Crystal record: CsKCa2As2 (Pmmm)

This crystal was modelled from CsKCa2P2 (Pmmm; itself a randomly generated crystal) by replacing P by As.

Method
PBEsol: plane-wave DFT (VASP), gave the structure
PET-MAD-S 1.6: machine-learned potential, relaxed for itself

Computing times, on virtual CPUs of a shared server
Method | k-points | One run
PBEsol (VASP) | 9×6×5 | 3.4 min on 1 CPU
PET-MAD-S 1.6 | n/a | under 1 s on 1 CPU
One run is the wall time to compute the 6-atom cell from scratch, at fixed geometry with those k-points, plus any analysis of its bands, orbitals and charges, which differs between methods.

A machine-learned potential finds that this structure, once disturbed, distorts and gains at least 228 meV per atom. The density of states is a broadened average over interpolated bands, and can be 20% or more from the value at the Fermi level itself.

Structure
data_CsKCa2As2
_symmetry_space_group_name_H-M 'Pmmm'
_symmetry_Int_Tables_number 47
_cell_length_a 4.07
_cell_length_b 6.513
_cell_length_c 8.453
_cell_angle_alpha 90
_cell_angle_beta 90
_cell_angle_gamma 90
loop_
_atom_site_label
_atom_site_fract_x
_atom_site_fract_y
_atom_site_fract_z
As1 0 0 0
As2 0 0 0.5
K1 0 0.5 0
Ca1 0.5 0 0.2464
Cs1 0.5 0.5 0.5

Properties
Property | PBEsol | PET-MAD-S 1.6
Formation energy (eV/atom) | −0.617 | −0.768
Volume per atom (Å³) | 37.34 | 38.34
Bulk modulus (GPa) | n/a | 25
Density of states at E_F (states/eV per atom) | 0.31 | n/a
Highest phonon at Γ (cm⁻¹) | n/a | 208

It has no band gap in PBEsol, and the states at the Fermi level are mainly As p.

Stability
At 0 K, local-orbital LDA in the program CP2K finds no imaginary vibration at the zone centre, though PET-MAD-S 1.6 finds it unstable, with imaginary vibration in a supercell of 24 atoms (down to 57i cm⁻¹).